Relaxed point defects in MgGaAlO4 (P4122)

Each is one defect in a periodic cell, named by the atoms that it adds and removes. Nearby atoms may have rearranged, and its site needn't be the most stable one. Unless it was free, the lattice is the bulk crystal's, which may come from another functional.

Ga in place of one O atom (Al16Ga17Mg16O63, charge -2, atomic moments summing to 0.8 μB), loosely relaxed in r2SCAN:
112
Lattice="5.7693 5.7693 -8.1071 5.7693 -5.7693 -8.1071 -5.7693 5.7693 -8.1071" pbc="T T T"
O 4.19 5.448 -20.466
Mg 5.773 4.294 -20.279
O 7.33 2.94 -20.159
Ga 3.67 7.225 -19.76
O 2.808 4.267 -18.397
O 5.912 1.462 -18.259
Al 7.228 2.802 -18.258
O 6.006 4.102 -18.277
Al 1.5 2.897 -18.207
O 2.818 1.525 -18.093
O 8.589 1.481 -18.123
O 2.599 7.32 -18.012
Ga 4.448 5.019 -17.677
O 7.323 2.765 -16.353
O 10.03 0.109 -16.256
O 1.543 2.797 -16.322
O 1.498 8.609 -16.278
O 1.556 0.135 -16.177
O 4.254 0.068 -16.205
O 7.302 0.096 -16.204
Mg 0.033 1.441 -16.201
Al 8.66 1.417 -16.225
Al 2.947 1.471 -16.178
Mg 5.757 1.454 -16.202
O 1.496 5.883 -16.165
Mg 0.007 7.207 -16.206
Al 2.849 7.212 -16.178
O 4.261 2.722 -16.013
O 4.16 5.924 -16.03
Ga 7.181 4.246 -15.201
Ga 1.514 4.304 -15.206
O 8.767 1.535 -14.391
Mg 10.097 -0.038 -14.255
O 2.949 7.332 -14.267
Mg 4.359 0.011 -14.164
O -0.117 1.531 -14.17
O 2.951 1.491 -14.24
Al 4.353 2.878 -14.213
O -0.083 4.252 -14.245
O 5.65 4.253 -14.166
Mg -1.419 5.757 -14.181
O -0.11 7.286 -14.17
Al -1.427 8.634 -14.179
O -0.1 9.985 -14.219
O 5.709 1.517 -14.11
Mg 4.297 5.76 -14.117
O 2.974 -1.515 -14.038
O 2.966 4.231 -14.023
Ga 1.447 7.206 -13.163
Ga 1.429 1.46 -13.137
Ga 7.3 1.453 -13.105
O -1.59 3.175 -12.463
O 4.245 2.975 -12.272
O -1.531 8.674 -12.299
Al 8.62 -1.497 -12.203
Al 2.888 -1.449 -12.15
O 7.23 -0.215 -12.188
Al 2.882 4.316 -12.153
O 1.528 5.637 -12.164
Mg 5.754 -1.482 -12.141
O 1.514 -0.108 -12.101
O 4.232 -0.137 -12.124
Mg -0.017 4.309 -12.149
Mg 5.756 4.349 -12.138
O -1.535 5.698 -12.14
O 4.229 5.651 -12.105
O 7.299 -2.839 -12.019
O 1.556 2.98 -12.022
O 7.244 3.067 -12.001
Ga 4.313 1.459 -11.171
Ga -1.444 7.239 -11.104
Ga -0.319 1.319 -10.374
O 2.887 -1.607 -10.255
O 2.822 4.228 -10.233
O -2.964 4.258 -10.246
O 5.905 -4.234 -10.134
O 5.907 -1.55 -10.106
Mg 7.168 -0.004 -10.13
O 5.832 1.547 -10.14
Al 1.507 2.882 -10.086
Al 7.169 2.911 -10.1
O 0.137 4.232 -10.091
O 5.88 4.271 -10.083
Mg 1.441 5.737 -10.123
Mg -4.303 5.781 -10.103
Mg 1.613 -0.148 -10.01
O 2.852 1.501 -9.98
Ga 4.364 -1.469 -9.099
Ga -1.458 4.287 -9.127
Ga 4.321 4.29 -9.097
O 1.55 2.775 -8.185
O 4.261 0.108 -8.122
Al 2.912 1.419 -8.081
O 4.272 -2.98 -8.015
O 1.578 0.08 -8.031
O -1.501 2.78 -7.98
O 4.254 2.783 -7.974
Mg 0.064 1.368 -7.906
Ga -4.293 4.34 -7.076
Ga 1.431 4.308 -7.092
O 2.983 1.503 -6.198
Al 4.33 -2.841 -6.14
Al -1.448 2.883 -6.066
O -0.129 4.214 -6.087
O 2.924 -1.468 -6.034
O -0.118 1.523 -5.967
O 2.934 4.163 -6.013
Ga 1.497 1.453 -5.046
O -1.523 2.956 -4.164
Al 2.86 -1.376 -4.087
O 1.518 -0.086 -4.039
Ga -1.427 1.459 -3.021

Ga in place of one O atom (Al16Ga17Mg16O63, atomic moments summing to 0.6 μB), loosely relaxed in r2SCAN:
112
Lattice="5.7693 5.7693 -8.1071 5.7693 -5.7693 -8.1071 -5.7693 5.7693 -8.1071" pbc="T T T"
O 4.112 5.543 -20.389
Mg 5.753 4.371 -20.243
O 7.295 2.967 -20.132
Ga 3.796 7.174 -19.529
O 2.788 4.241 -18.373
O 5.873 1.531 -18.258
Al 7.2 2.873 -18.246
O 5.919 4.295 -18.203
O 2.791 1.523 -18.113
O 8.563 1.513 -18.121
O 2.588 7.277 -18.093
Ga 4.306 4.337 -17.241
O 7.283 2.791 -16.351
O 1.516 2.795 -16.337
O 1.52 8.585 -16.309
O 1.52 0.103 -16.195
O 4.225 0.095 -16.246
O 7.278 0.112 -16.21
O 10.006 0.12 -16.222
Mg 0.002 1.432 -16.198
Al 2.864 1.429 -16.196
Mg 5.741 1.436 -16.229
Al 8.639 1.426 -16.226
O 1.53 5.861 -16.176
O 4.256 5.896 -16.224
Mg 0.028 7.199 -16.188
Al 2.884 7.194 -16.232
O 4.221 2.806 -16.103
Ga 1.47 4.291 -15.189
Ga 7.222 4.296 -15.213
O 2.921 1.534 -14.287
O 8.695 1.524 -14.327
O 2.977 7.296 -14.312
Mg 4.294 -0.002 -14.194
Mg 10.082 -0.021 -14.221
O -0.143 1.53 -14.179
O 5.609 1.526 -14.2
Al 4.302 2.891 -14.198
O -0.099 4.225 -14.2
O 5.655 4.238 -14.22
Mg -1.401 5.759 -14.16
Mg 4.34 5.776 -14.198
Al -1.405 8.649 -14.158
O -0.105 10.014 -14.182
O 2.984 4.266 -14.073
O -0.093 7.295 -14.149
Ga 7.164 1.463 -13.222
Ga 1.477 7.234 -13.166
Ga 1.379 1.473 -13.066
O -1.642 3.047 -12.401
O 4.273 2.992 -12.299
O -1.529 8.717 -12.269
Al 2.901 -1.466 -12.166
Al 8.613 -1.492 -12.192
Mg 5.759 -1.446 -12.168
O 4.251 -0.123 -12.152
O 7.268 -0.097 -12.185
Mg 0.006 4.286 -12.153
Mg 5.775 4.342 -12.176
Al 2.921 4.39 -12.178
O 1.534 5.667 -12.162
O 4.262 5.68 -12.162
O 1.581 -0.161 -12.134
O 7.274 2.951 -12.051
O -1.516 5.649 -12.121
O 7.28 -2.812 -12.036
O 1.642 3.056 -12.016
Ga 4.36 1.469 -11.2
Ga -1.472 7.222 -11.14
Ga -0.056 1.568 -10.513
O -2.976 4.223 -10.27
O 2.87 -1.593 -10.249
O 2.897 4.323 -10.233
O 5.879 -4.249 -10.141
Al 7.204 -2.895 -10.124
O 5.878 -1.555 -10.125
Mg 1.701 -0.06 -10.053
Mg 7.136 -0.026 -10.111
O 5.844 1.536 -10.129
Al 7.151 2.888 -10.114
O 0.147 4.134 -10.101
O 5.888 4.252 -10.124
Mg -4.321 5.765 -10.125
Mg 1.424 5.77 -10.139
Al 1.739 2.948 -10.044
O 2.978 1.546 -9.948
Ga 4.347 -1.476 -9.088
Ga -1.471 4.273 -9.132
Ga 4.374 4.311 -9.068
O 1.634 2.817 -8.177
O 1.596 0.12 -8.062
O 4.287 0.091 -8.09
O 4.233 -2.985 -7.987
Mg 0.085 1.445 -8
Al 2.963 1.428 -8.049
O -1.517 2.783 -7.98
O 4.3 2.802 -7.944
Ga -4.308 4.311 -7.072
Ga 1.456 4.326 -7.081
O 3.01 1.509 -6.17
Al 4.315 -2.869 -6.112
Al -1.438 2.88 -6.082
O -0.123 4.241 -6.102
O 2.947 -1.484 -6.004
O -0.095 1.534 -6.036
O -2.797 4.228 -5.953
O 2.946 4.19 -5.978
Ga 1.487 1.456 -5.064
O -1.523 2.958 -4.182
Al 2.866 -1.408 -4.083
O 1.529 -0.11 -4.066
Ga -1.459 1.464 -3.03

One Mg vacancy (Al16Ga16Mg15O64, atomic moments summing to 1.7 μB), loosely relaxed in r2SCAN:
111
Lattice="5.7693 5.7693 -8.1071 5.7693 -5.7693 -8.1071 -5.7693 5.7693 -8.1071" pbc="T T T"
Mg 4.393 5.784 -22.356
Al 2.89 4.343 -20.273
Mg 5.766 4.334 -20.267
O 4.25 5.662 -20.266
O 7.292 2.969 -20.146
O 2.805 4.248 -18.374
O 5.868 1.526 -18.254
Al 7.19 2.888 -18.243
O 5.874 4.24 -18.225
O 2.773 1.52 -18.102
O 8.555 1.53 -18.127
O 2.803 7.294 -18.121
Ga 4.296 4.301 -17.226
O 9.922 0.047 -16.263
O 1.584 2.845 -16.343
O 7.287 2.799 -16.345
O 1.526 8.551 -16.341
O 1.616 0.046 -16.166
O 4.213 0.104 -16.229
O 7.326 0.103 -16.2
Mg 5.77 1.443 -16.215
Al 2.835 1.478 -16.193
Al 8.703 1.479 -16.237
O 1.53 5.88 -16.198
O 4.242 5.877 -16.23
Al 2.885 7.188 -16.215
O 4.252 2.798 -16.084
Ga 1.457 4.3 -15.201
Ga 1.468 10.021 -15.171
O 2.984 1.53 -14.302
O 8.765 1.521 -14.328
O 2.968 7.295 -14.308
Mg 4.339 -0.001 -14.184
O 5.67 1.526 -14.176
Al -1.402 2.885 -14.238
Al 4.348 2.889 -14.186
O -0.108 4.248 -14.2
O 5.666 4.24 -14.204
Mg -1.441 5.765 -14.186
Mg 4.333 5.765 -14.19
O -0.114 7.294 -14.17
Al -1.435 8.645 -14.182
O -0.109 9.996 -14.204
O 2.978 -1.534 -14.056
O -0.11 1.537 -14.056
O 2.971 4.24 -14.06
Ga 1.503 1.465 -13.154
Ga 7.261 1.463 -13.19
Ga 1.458 7.227 -13.173
O -1.525 2.974 -12.29
O 4.247 2.969 -12.282
O -1.531 8.737 -12.281
Al 2.889 -1.434 -12.155
Mg 5.775 -1.435 -12.161
O 1.537 -0.118 -12.176
O 7.306 -0.11 -12.187
Mg -0.005 4.334 -12.161
Al 2.882 4.335 -12.168
Mg 5.773 4.334 -12.163
O 1.526 5.657 -12.176
O 4.244 -0.112 -12.146
O -1.536 5.66 -12.136
O 4.233 5.651 -12.146
O 7.295 -2.796 -12.033
O 1.531 2.977 -12.032
O 7.301 2.968 -12.042
Ga -1.461 1.465 -11.159
Ga 4.267 7.235 -11.169
Ga 4.312 1.458 -11.149
Ga -1.492 7.232 -11.132
O 2.798 -1.529 -10.263
O 2.791 4.236 -10.267
O 0.112 1.528 -10.155
O 5.884 1.525 -10.152
O -2.983 4.244 -10.25
Al 7.171 -2.885 -10.085
O 5.878 -1.522 -10.122
Mg 1.436 -0.004 -10.132
Mg 7.21 -0.005 -10.137
Al 1.429 2.881 -10.135
Al 7.204 2.876 -10.141
O 0.106 4.239 -10.112
O 5.877 4.227 -10.119
Mg 1.431 5.769 -10.138
O 2.802 1.526 -10.014
Ga 4.302 4.252 -9.152
Ga 4.313 -1.47 -9.122
Ga -1.473 4.291 -9.124
O 1.531 2.791 -8.234
O 1.528 0.108 -8.093
O 4.239 0.11 -8.125
Mg 0 1.429 -8.108
Al 2.885 1.419 -8.107
Mg 5.769 1.419 -8.107
O 4.187 -2.925 -7.98
O -1.53 2.792 -7.981
O 4.243 2.783 -7.982
Ga 1.474 -1.468 -7.096
Ga 1.474 4.291 -7.091
O 2.965 1.525 -6.201
O -0.113 1.528 -6.061
Al -1.429 2.882 -6.08
O -0.105 4.239 -6.103
O 2.984 4.244 -5.966
O 2.966 -1.521 -5.948
Ga 1.459 1.464 -5.057
O -1.531 2.977 -4.183
O 1.52 -0.107 -4.056
Al 2.879 -1.426 -4.049
O 0.11 1.536 -2.158
Mg 1.377 0.014 -1.966

One Mg vacancy (Al16Ga16Mg15O64, charge +2), loosely relaxed in r2SCAN:
111
Lattice="5.7693 5.7693 -8.1071 5.7693 -5.7693 -8.1071 -5.7693 5.7693 -8.1071" pbc="T T T"
Mg 4.318 5.759 -22.194
O 7.283 2.968 -20.151
Al 2.871 4.325 -20.238
Mg 5.751 4.326 -20.243
O 4.242 5.665 -20.235
O 2.792 4.255 -18.369
O 5.875 1.521 -18.255
Al 7.158 2.91 -18.259
Al 1.479 8.661 -18.257
O 5.864 4.26 -18.24
O 2.769 1.512 -18.088
O 8.576 1.537 -18.073
O 2.794 7.311 -18.123
Ga 4.291 4.334 -17.239
O 1.618 2.885 -16.349
O 7.198 2.867 -16.341
O 1.509 8.572 -16.346
O 4.131 0.13 -16.235
O 7.43 0.145 -16.193
Mg 5.743 1.422 -16.23
Al 2.902 1.601 -16.222
Al 8.533 1.677 -16.213
O 1.533 5.899 -16.204
O 4.241 5.898 -16.232
Mg 0.008 7.151 -16.185
Al 2.89 7.195 -16.215
O 4.293 2.832 -16.093
O 1.357 0.18 -15.946
O 0.104 0.846 -15.695
Ga 1.472 4.316 -15.218
Ga 1.426 9.909 -15.082
O 8.804 1.496 -14.364
O 0.001 1.432 -14.253
O 3.022 1.558 -14.321
O 2.956 7.312 -14.316
Mg 4.338 -0.005 -14.216
O 5.683 1.532 -14.186
Al 4.38 2.918 -14.198
O -0.108 4.221 -14.216
O 5.659 4.268 -14.192
Mg -1.438 5.773 -14.178
Mg 4.328 5.789 -14.189
O -0.113 7.307 -14.161
Al -1.459 8.634 -14.153
O -0.163 10.014 -14.19
O 2.959 -1.525 -14.067
O 8.755 -1.509 -14.077
O 2.979 4.248 -14.065
Ga 7.254 1.462 -13.184
Ga 1.463 7.217 -13.165
Ga 1.634 1.455 -13.121
O -1.494 2.927 -12.353
O 4.255 2.973 -12.262
O -1.541 8.733 -12.27
Al 2.889 -1.466 -12.154
Mg 5.776 -1.449 -12.179
O 1.535 -0.117 -12.183
O 4.233 -0.138 -12.188
O 7.299 -0.097 -12.183
Mg -0.007 4.334 -12.167
Al 2.877 4.361 -12.205
Mg 5.789 4.366 -12.196
O 1.522 5.65 -12.172
O 1.52 2.965 -12.052
O -1.529 5.649 -12.14
O 4.226 5.657 -12.144
O 7.294 -2.779 -12.035
O 7.318 2.972 -12.05
Ga 4.322 1.393 -11.212
Ga -1.464 1.47 -11.14
Ga -1.491 7.224 -11.13
O 2.786 -1.521 -10.266
O 2.789 4.235 -10.285
O -2.991 4.273 -10.251
O 5.873 -4.235 -10.229
O 0.116 1.537 -10.158
Al 7.119 -2.884 -10.077
O 5.859 -1.49 -10.133
Mg 1.432 0.001 -10.132
Mg 7.203 0.004 -10.134
O 5.835 1.6 -10.135
Al 1.394 2.887 -10.135
O 0.108 4.256 -10.104
O 5.911 4.259 -10.128
Mg 1.459 5.782 -10.133
O 2.846 1.573 -10.018
Ga 4.328 3.709 -9.495
Ga 4.306 -1.477 -9.129
Ga -1.48 4.315 -9.12
O 1.543 2.803 -8.245
O 1.517 0.133 -8.109
O 4.227 0.1 -8.117
Al 2.867 1.398 -8.081
Mg -0.007 1.451 -8.108
O 4.153 -2.937 -7.985
O -1.54 2.808 -7.99
O 4.247 2.757 -7.966
Ga 1.436 -1.402 -7.087
Ga 1.484 4.306 -7.108
Al 4.313 -2.814 -6.172
O 2.96 1.529 -6.195
O -0.112 1.541 -6.069
Al -1.424 2.884 -6.086
O -0.104 4.254 -6.135
O 2.948 -1.518 -5.963
Ga 1.447 1.486 -5.047
O -1.539 2.973 -4.193
Al 2.881 -1.415 -4.067
O 1.536 -0.106 -4.087
Ga -1.46 1.469 -3.036
Mg 1.378 0.071 -2.069

One Mg vacancy (Al16Ga16Mg15O64, charge +4), loosely relaxed in r2SCAN:
111
Lattice="5.7693 5.7693 -8.1071 5.7693 -5.7693 -8.1071 -5.7693 5.7693 -8.1071" pbc="T T T"
Al 2.893 4.329 -20.269
O 4.261 5.665 -20.289
O 7.296 2.963 -20.175
Mg 5.758 4.326 -20.24
Al 7.202 2.881 -18.25
O 2.78 4.182 -18.326
O 5.874 1.517 -18.248
O 5.889 4.239 -18.233
O 8.558 1.52 -18.146
O 2.816 7.28 -18.128
O 2.729 1.497 -18.024
Ga 4.329 4.348 -17.247
O 7.322 2.802 -16.351
O 1.529 8.501 -16.356
O 9.951 0.04 -16.255
Al 8.73 1.442 -16.265
O 4.172 0.108 -16.245
O 7.352 0.091 -16.203
Mg 5.829 1.42 -16.213
Al 3.083 1.568 -16.228
O 1.481 2.7 -16.188
O 1.542 5.84 -16.204
O 4.247 5.88 -16.222
Al 2.914 7.17 -16.243
O 4.309 2.852 -16.094
O 0.613 1.475 -15.724
Ga 1.445 4.404 -15.074
Ga 1.447 9.459 -14.835
O 3.024 1.508 -14.372
O 0.149 1.582 -14.375
Mg 10.107 -0.024 -14.258
O 8.812 1.522 -14.33
O 2.922 7.33 -14.317
Mg 4.367 -0.019 -14.203
O 5.702 1.516 -14.189
Al 4.409 2.896 -14.177
O -0.143 4.241 -14.19
O 5.677 4.243 -14.199
Mg -1.441 5.795 -14.172
Mg 4.34 5.765 -14.189
O -0.059 7.342 -14.184
O -0.129 10.008 -14.179
O 2.986 -1.529 -14.058
O 2.984 4.219 -14.062
Ga 7.283 1.451 -13.184
Ga 1.691 1.434 -13.089
Ga 1.467 7.159 -13.1
O -1.499 2.929 -12.346
O 4.254 2.943 -12.294
O -1.542 8.72 -12.262
Mg 5.78 -1.431 -12.18
O 1.543 -0.138 -12.187
O 4.243 -0.108 -12.16
O 7.327 -0.122 -12.175
Al -2.88 4.325 -12.158
Al 2.905 4.31 -12.15
Mg 5.777 4.319 -12.17
O 1.523 5.595 -12.171
O 4.232 5.64 -12.159
O 7.296 -2.818 -12.055
Al 2.917 -1.452 -12.138
O 1.537 2.945 -12.051
Mg -0.014 4.297 -12.14
O -1.536 5.652 -12.125
O 7.32 2.961 -12.043
Ga -1.449 1.457 -11.156
Ga 4.282 7.22 -11.175
Ga 4.333 1.45 -11.138
Ga -1.48 7.217 -11.123
O 2.803 -1.534 -10.273
O 2.805 4.214 -10.27
Al 7.129 -2.924 -10.19
O 0.12 1.517 -10.158
O 5.901 1.514 -10.158
O -2.991 4.259 -10.242
O 5.89 -1.555 -10.112
Mg 1.447 -0.007 -10.134
Mg 7.216 -0.02 -10.141
Al 1.438 2.869 -10.129
Al 7.215 2.866 -10.15
O 0.108 4.221 -10.109
O 5.909 4.24 -10.099
Mg 1.441 5.742 -10.133
O 2.813 1.514 -10.023
Ga 4.301 -1.454 -9.139
Ga -1.47 4.276 -9.124
Ga 4.311 4.257 -9.141
O 1.543 2.786 -8.238
O 1.536 0.107 -8.106
O 4.236 0.1 -8.118
Mg 0.009 1.437 -8.116
Al 2.889 1.425 -8.119
Mg 5.752 1.389 -8.142
O 4.16 -2.899 -7.988
O -1.533 2.788 -7.98
O 4.256 2.78 -7.979
Ga 1.459 -1.453 -7.113
Ga 1.48 4.279 -7.103
Al 4.255 -2.802 -6.153
O 2.974 1.52 -6.21
O -0.115 1.518 -6.075
Al -1.392 2.872 -6.085
Al 4.297 2.868 -6.074
O -0.096 4.236 -6.114
O 2.944 -1.493 -5.951
O 2.974 4.228 -5.957
Ga 1.458 1.454 -5.098
O -1.516 2.968 -4.19
O 1.531 -0.112 -4.095
O 0.116 1.501 -2.156
Mg 1.383 0.006 -2.121

One Mg vacancy (Al16Ga16Mg15O64, charge +1, atomic moments summing to 0.9 μB), loosely relaxed in r2SCAN:
111
Lattice="5.7693 5.7693 -8.1071 5.7693 -5.7693 -8.1071 -5.7693 5.7693 -8.1071" pbc="T T T"
Mg 4.413 5.729 -22.412
Al 2.899 4.349 -20.273
Mg 5.761 4.312 -20.251
O 4.283 5.687 -20.322
O 7.296 2.956 -20.142
O 2.821 4.265 -18.381
O 5.855 1.513 -18.251
Al 1.397 2.914 -18.167
Al 7.182 2.882 -18.239
O 5.876 4.24 -18.226
Mg 1.449 5.781 -18.234
O 8.535 1.52 -18.139
O 2.809 7.32 -18.115
O 2.742 1.496 -18.047
Ga 4.304 4.329 -17.226
Al 8.706 1.475 -16.266
O 7.279 2.793 -16.339
O 1.626 2.892 -16.341
O 1.528 8.597 -16.32
O 4.148 0.12 -16.219
O 7.329 0.101 -16.2
Mg 5.774 1.428 -16.217
Al 2.894 1.571 -16.16
O 1.527 5.907 -16.184
O 4.238 5.894 -16.222
Al 2.889 7.207 -16.203
O 4.301 2.828 -16.085
O 1.33 0.284 -15.696
Ga 1.458 4.319 -15.198
Ga 7.187 4.321 -15.24
Ga 1.454 9.961 -15.056
O 0.482 0.983 -14.653
O 8.845 1.522 -14.328
O 3.11 1.563 -14.29
O 2.962 7.31 -14.298
Mg 4.385 0.002 -14.182
O 5.729 1.538 -14.174
Al 4.404 2.911 -14.176
O -0.141 4.161 -14.218
O 5.665 4.269 -14.184
Mg 4.324 5.78 -14.182
O -0.122 7.269 -14.161
O -0.135 9.925 -14.163
O 2.974 4.247 -14.059
O 2.996 -1.52 -14.036
Ga 1.674 1.391 -13.153
Ga 7.298 1.47 -13.177
Ga 1.452 7.213 -13.162
O -1.527 2.939 -12.365
O 4.254 -2.79 -12.28
O 4.259 2.977 -12.271
O -1.551 8.719 -12.258
Mg 5.789 -1.425 -12.151
O 1.548 -0.147 -12.161
O 7.329 -0.097 -12.179
Mg -0.019 4.297 -12.178
Al 2.876 4.327 -12.184
O 1.504 5.623 -12.194
Al 2.908 -1.452 -12.132
O 4.251 -0.106 -12.14
O 1.507 2.915 -12.086
Mg 5.767 4.35 -12.15
O -1.547 5.645 -12.131
O 4.221 5.656 -12.137
O 7.289 -2.8 -12.008
O 7.311 2.986 -12.029
Ga -1.462 1.463 -11.166
Ga 4.253 7.237 -11.165
Ga 4.329 1.46 -11.138
Ga -1.511 7.217 -11.11
O 2.799 -1.537 -10.256
O 2.763 4.21 -10.297
O 5.855 -4.212 -10.231
O 0.103 1.52 -10.16
O -3.008 4.286 -10.221
O 5.884 -1.498 -10.114
Mg 1.436 -0.01 -10.131
O 5.894 1.548 -10.138
Al 1.414 2.862 -10.146
Al 7.205 2.896 -10.124
O 0.084 4.221 -10.129
O 5.882 4.258 -10.088
Mg 1.414 5.753 -10.149
O 2.801 1.521 -10.024
Ga 4.269 4.228 -9.173
Ga 4.313 -1.463 -9.122
Ga -1.479 4.307 -9.109
O 1.526 2.793 -8.244
O 4.131 5.802 -8.198
O 1.515 0.12 -8.108
O 4.234 0.112 -8.114
Mg -0.005 1.441 -8.109
Al 2.876 1.418 -8.112
Mg 5.763 1.43 -8.101
O 4.165 -2.916 -7.988
O -1.529 2.806 -7.971
O 4.231 2.778 -7.982
Ga 1.477 4.286 -7.096
Al 4.163 -2.733 -6.192
O 2.952 1.523 -6.198
Mg 4.32 0.013 -6.071
O -0.115 1.533 -6.059
Al 4.311 2.849 -6.058
Al -1.419 2.885 -6.071
O -0.093 4.239 -6.097
O 2.979 4.237 -5.963
O 2.891 -1.459 -5.946
Ga 1.45 1.477 -5.052
Al 2.854 -1.397 -4.03
O 1.503 -0.082 -4.031
Mg 1.343 0.052 -1.997

One Mg vacancy (Al16Ga16Mg15O64, charge +3, atomic moments summing to 0.8 μB), loosely relaxed in r2SCAN:
111
Lattice="5.7693 5.7693 -8.1071 5.7693 -5.7693 -8.1071 -5.7693 5.7693 -8.1071" pbc="T T T"
Mg 4.32 5.759 -22.197
O 4.214 2.962 -20.369
O 7.29 2.96 -20.15
Al 2.882 4.342 -20.244
Mg 5.752 4.324 -20.245
O 4.247 5.668 -20.245
O 2.805 4.27 -18.372
O 5.872 1.526 -18.255
Al 7.148 2.917 -18.261
Al 1.479 8.652 -18.256
Al 1.453 2.956 -18.176
O 5.865 4.261 -18.242
O 2.763 1.524 -18.085
O 8.588 1.524 -18.072
O 2.799 7.312 -18.125
Ga 4.306 4.341 -17.232
O 1.598 2.872 -16.353
O 7.198 2.863 -16.345
O 1.511 8.569 -16.345
O 4.125 0.131 -16.241
O 7.427 0.143 -16.196
Mg 5.74 1.418 -16.231
Al 2.906 1.592 -16.208
Al 8.526 1.672 -16.203
O 1.534 5.892 -16.205
O 4.242 5.9 -16.231
Mg 0.007 7.152 -16.19
Al 2.892 7.194 -16.217
O 4.287 2.833 -16.093
O 1.343 0.177 -15.947
O 0.085 0.79 -15.686
Ga 1.463 4.316 -15.21
Ga 1.432 9.892 -15.068
O 8.811 1.505 -14.366
O 0.036 1.398 -14.313
O 3.02 1.555 -14.32
O 2.959 7.312 -14.312
Mg 4.346 0 -14.213
O 5.692 1.535 -14.19
Al 4.381 2.913 -14.194
O -0.116 4.216 -14.22
O 5.658 4.27 -14.188
Mg -1.44 5.773 -14.179
Mg 4.326 5.785 -14.196
O -0.117 7.304 -14.161
O -0.164 10.003 -14.189
O 2.968 -1.524 -14.063
O 8.75 -1.514 -14.071
O 2.975 4.247 -14.067
Al -1.459 8.631 -14.147
Ga 7.254 1.463 -13.186
Ga 1.456 7.211 -13.172
Ga 1.637 1.448 -13.116
O -1.495 2.923 -12.36
O 4.251 2.976 -12.268
Al 2.885 -1.447 -12.154
Mg 5.778 -1.434 -12.177
O 1.53 -0.121 -12.184
O 4.237 -0.129 -12.18
O 7.306 -0.099 -12.186
Mg -0.011 4.33 -12.168
Al 2.868 4.347 -12.206
Mg 5.787 4.354 -12.188
O 1.526 5.651 -12.169
O 1.515 2.961 -12.055
O 7.317 2.977 -12.05
O -1.543 5.648 -12.138
O 4.231 5.658 -12.141
O 7.279 -2.808 -12.007
Ga 4.319 1.408 -11.198
Ga 4.198 7.247 -11.213
Ga -1.458 1.473 -11.144
Ga -1.485 7.219 -11.131
O 5.884 -4.205 -10.281
O 2.787 -1.53 -10.269
O 2.787 4.238 -10.287
O 0.113 1.536 -10.158
O -2.985 4.264 -10.245
O 5.874 -1.512 -10.125
Mg 1.433 0.005 -10.136
Mg 7.201 0.019 -10.137
O 5.846 1.593 -10.14
Al 1.393 2.88 -10.135
O 0.108 4.253 -10.107
O 5.91 4.278 -10.112
Mg -4.328 5.796 -10.124
Mg 1.443 5.777 -10.128
O 2.834 1.564 -10.02
Ga 4.322 3.759 -9.458
Ga 4.304 -1.458 -9.133
Ga -1.47 4.309 -9.114
O 1.544 2.809 -8.243
O 1.517 0.133 -8.108
O 4.227 0.104 -8.116
Al 2.866 1.4 -8.092
Mg -0.005 1.454 -8.113
O 4.149 -2.934 -8.003
O -1.539 2.807 -7.988
O 4.246 2.759 -7.963
Ga 1.429 -1.402 -7.091
Ga 1.48 4.31 -7.109
Al 4.301 -2.808 -6.178
O 2.958 1.529 -6.197
O -0.115 1.541 -6.068
Al -1.421 2.889 -6.096
O -0.1 4.254 -6.127
O 2.937 -1.511 -5.959
Ga 1.448 1.481 -5.072
O -1.533 2.983 -4.191
Al 2.888 -1.428 -4.059
O 1.515 -0.078 -4.041
